Relaxed structures: F-43m ZnSe(110) on Pnma NdGaO3(001)

2 cells of ZnSe(110) on 1 of NdGaO3(001), with [001] along [100]; the film is strained by −2.5% and −3.4% in the plane and +2.2% along its normal. The learned potential PET-MAD placed the film on the substrate, for up to three pairs of terminations. DFT then relaxed up to 6 Å on each side of the interface, with the rest of the substrate held and the rest of the film rigid, and the same atoms of each slab alone.

The interface (14 Ga, 14 Nd, 42 O, 20 Se and 20 Zn atoms), relaxed in r2SCAN+rVV10:
110
Lattice="5.5025 0 0 0 7.7085 0 0 0 51.84" pbc="T T F"
O 1.823 0.044 6.555
O 1.821 3.811 6.555
O 5.271 5.782 7.161
Nd 2.832 1.931 7.489
Nd 2.754 5.785 7.471
O 5.381 1.927 7.595
Ga 0.217 3.917 7.555
Ga 0.218 7.65 7.554
O 4.04 4.003 8.707
O 4.041 7.559 8.708
O 1.213 4.1 9.177
O 1.214 7.458 9.176
O 2.672 1.927 9.908
Nd 0.121 1.928 10.223
Nd 5.337 5.782 10.232
Ga 2.776 0.013 10.299
Ga 2.776 3.843 10.3
O 2.856 5.782 10.621
O 4.34 0.293 11.47
O 4.34 3.561 11.471
O 1.591 0.33 11.89
O 1.591 3.524 11.89
O 0.095 5.781 12.602
Ga 0 0 13.036
Nd 2.995 1.927 12.98
Ga 0 3.854 13.036
Nd 2.507 5.781 13.092
O 5.408 1.927 13.469
O 3.911 4.184 14.181
O 3.911 7.379 14.181
O 1.16 4.184 14.602
O 1.16 7.379 14.602
O 2.657 1.927 15.314
Ga 2.751 0 15.747
Ga 2.751 3.854 15.747
Nd 5.259 5.781 15.691
Nd 0.244 1.927 15.803
O 2.846 5.781 16.181
O 4.343 0.33 16.893
O 4.343 3.524 16.893
O 1.591 0.33 17.313
O 1.591 3.524 17.313
O 0.095 5.781 18.025
Nd 2.995 1.927 18.402
Ga 0 0 18.459
Ga 0 3.854 18.459
Nd 2.507 5.781 18.515
O 5.408 1.927 18.892
O 3.896 4.175 19.551
O 3.896 7.388 19.551
O 1.182 4.137 20.042
O 1.182 7.426 20.042
O 2.666 1.927 20.805
Nd 5.255 5.781 21.037
Ga 2.773 3.857 21.181
Ga 2.773 7.705 21.181
Nd 0.274 1.927 21.253
O 2.823 5.781 21.558
O 4.449 0.147 22.131
O 4.449 3.707 22.131
O 1.768 0.263 22.949
O 1.768 3.591 22.949
O 0.246 5.781 23.443
Ga 5.497 3.857 23.706
Ga 5.497 7.706 23.706
O 5.366 1.927 23.828
Nd 2.777 5.781 23.933
Nd 3.03 1.927 24.173
O 4.073 4.017 24.972
O 4.073 7.545 24.972
Se 1.172 5.781 26.549
Se 1.121 1.926 26.593
Zn 5.122 3.904 26.669
Zn 5.122 7.658 26.669
Se 3.82 0.004 28.688
Zn 2.349 1.926 28.666
Se 3.82 3.848 28.688
Zn 2.377 5.78 28.656
Se 1.076 1.926 30.728
Zn 5.145 3.855 30.726
Se 1.081 5.78 30.713
Zn 5.145 7.705 30.726
Zn 2.395 1.926 32.763
Se 3.827 3.853 32.763
Zn 2.395 5.78 32.763
Se 3.827 7.707 32.763
Se 1.076 1.926 34.803
Zn 5.146 3.853 34.803
Se 1.076 5.78 34.803
Zn 5.146 7.707 34.803
Zn 2.395 1.926 36.843
Se 3.827 3.853 36.843
Zn 2.395 5.78 36.843
Se 3.827 7.707 36.843
Se 1.076 1.926 38.883
Zn 5.146 3.853 38.883
Se 1.076 5.78 38.883
Zn 5.146 7.707 38.883
Se 3.85 0.003 40.946
Zn 2.411 1.931 40.889
Se 3.85 3.857 40.946
Zn 2.411 5.785 40.889
Se 1.068 1.934 42.916
Se 1.068 5.788 42.916
Zn 5.121 0.007 43.06
Zn 5.121 3.861 43.06
Zn 2.808 1.934 44.522
Zn 2.808 5.788 44.522
Se 3.969 0.006 45.191
Se 3.969 3.86 45.191

The strained slab of F-43m ZnSe(110) alone (20 Se and 20 Zn atoms), relaxed in r2SCAN+rVV10:
40
Lattice="5.5025 0 0 0 7.7085 0 0 0 32" pbc="T T F"
Se 1.211 1.93 6.631
Se 1.211 5.784 6.631
Zn 0.05 0.003 7.301
Zn 0.05 3.857 7.301
Zn 2.363 1.93 8.762
Zn 2.363 5.785 8.762
Se 3.812 0.003 8.907
Se 3.812 3.857 8.907
Zn 5.156 0 10.933
Se 1.093 1.927 10.878
Zn 5.156 3.854 10.933
Se 1.093 5.781 10.878
Zn 2.389 1.922 12.94
Se 3.821 3.849 12.94
Zn 2.389 5.776 12.94
Se 3.821 7.704 12.94
Se 1.07 1.922 14.98
Zn 5.14 3.849 14.98
Se 1.07 5.776 14.98
Zn 5.14 7.704 14.98
Zn 2.389 1.922 17.02
Se 3.821 3.849 17.02
Zn 2.389 5.776 17.02
Se 3.821 7.704 17.02
Se 1.07 1.922 19.061
Zn 5.14 3.849 19.06
Se 1.07 5.776 19.061
Zn 5.14 7.704 19.06
Se 3.844 0 21.123
Zn 2.405 1.927 21.066
Se 3.844 3.854 21.123
Zn 2.405 5.781 21.066
Se 1.062 1.93 23.093
Se 1.062 5.784 23.093
Zn 5.115 0.003 23.237
Zn 5.115 3.857 23.237
Zn 2.802 1.93 24.699
Zn 2.802 5.784 24.699
Se 3.963 0.002 25.369
Se 3.963 3.857 25.369

The interface (14 Ga, 14 Nd, 42 O, 20 Se and 20 Zn atoms), relaxed in r2SCAN+rVV10:
110
Lattice="5.5025 0 0 0 7.7085 0 0 0 53.76" pbc="T T F"
O 3.449 0.151 7.27
O 1.671 3.879 7.285
O 0.166 6.019 7.964
Ga 5.07 0.04 8.23
Nd 2.657 2.074 8.335
Ga 0.163 4.015 8.323
Nd 2.57 5.934 8.3
O 0.077 1.833 8.443
O 4.004 4.089 9.157
O 1.39 7.52 9.899
O 4.171 7.469 9.863
O 1.181 4.035 9.99
O 2.804 1.987 10.761
Nd 0.1 1.84 11.022
Nd 5.409 5.813 11.068
Ga 2.779 0.016 11.17
Ga 2.717 3.843 11.221
O 2.833 5.734 11.477
O 4.379 3.582 12.258
O 4.317 0.293 12.398
O 1.591 0.33 12.748
O 1.591 3.524 12.748
O 0.095 5.781 13.46
Nd 2.995 1.927 13.837
Ga 0 0 13.893
Ga 0 3.854 13.893
Nd 2.507 5.781 13.95
O 5.408 1.927 14.327
O 3.911 4.184 15.039
O 3.911 7.379 15.039
O 1.16 4.184 15.459
O 1.16 7.379 15.459
O 2.657 1.927 16.171
Nd 5.259 5.781 16.549
Ga 2.751 0 16.605
Ga 2.751 3.854 16.605
Nd 0.244 1.927 16.661
O 2.846 5.781 17.038
O 4.343 0.33 17.751
O 4.343 3.524 17.751
O 1.591 0.33 18.171
O 1.591 3.524 18.171
O 0.095 5.781 18.883
Ga 0 0 19.316
Nd 2.995 1.927 19.26
Ga 0 3.854 19.316
Nd 2.507 5.781 19.373
O 5.408 1.927 19.75
O 3.86 4.15 20.413
O 4.035 7.386 20.647
O 1.252 7.308 20.745
O 1.151 4.164 20.88
O 2.702 1.855 21.662
Ga 2.63 7.681 22.032
Nd 0.208 2.025 22.071
Ga 2.751 3.868 22.05
Nd 5.351 5.792 22.068
O 2.853 5.84 22.505
O 4.413 3.677 22.944
O 1.092 0.176 23.295
O 1.57 3.577 23.517
O 3.756 0.155 24.125
O 0.067 5.684 24.546
Ga 5.087 3.854 24.68
Ga 5.469 0.115 24.832
Nd 2.473 5.859 24.864
O 0.084 2.093 25.023
Nd 2.482 1.953 25.064
O 3.447 3.948 25.553
O 1.305 7.655 26.128
Se 4.196 1.808 27.834
Se 4.225 5.912 27.764
Zn 0.364 7.705 27.871
Zn 5.229 3.86 28.325
Zn 3.005 1.878 29.923
Se 1.57 3.866 29.879
Zn 3.026 5.844 29.868
Se 1.533 0 29.967
Se 4.309 1.952 31.971
Zn 0.28 3.865 31.952
Se 4.293 5.761 31.953
Zn 0.2 7.703 31.991
Se 1.557 0.003 34.007
Zn 2.989 1.93 34.007
Se 1.557 3.857 34.007
Zn 2.989 5.784 34.007
Zn 0.238 0.003 36.047
Se 4.308 1.93 36.047
Zn 0.238 3.857 36.047
Se 4.308 5.784 36.047
Se 1.557 0.003 38.087
Zn 2.989 1.93 38.087
Se 1.557 3.857 38.087
Zn 2.989 5.784 38.087
Zn 0.238 0.003 40.127
Se 4.308 1.93 40.127
Zn 0.238 3.857 40.127
Se 4.308 5.784 40.127
Zn 2.973 1.935 42.133
Zn 2.973 5.789 42.133
Se 1.534 0.007 42.19
Se 1.534 3.862 42.19
Se 4.316 1.938 44.16
Se 4.316 5.792 44.16
Zn 0.263 0.011 44.304
Zn 0.263 3.865 44.304
Zn 2.576 1.938 45.766
Zn 2.576 5.792 45.766
Se 1.415 0.01 46.435
Se 1.415 3.864 46.435
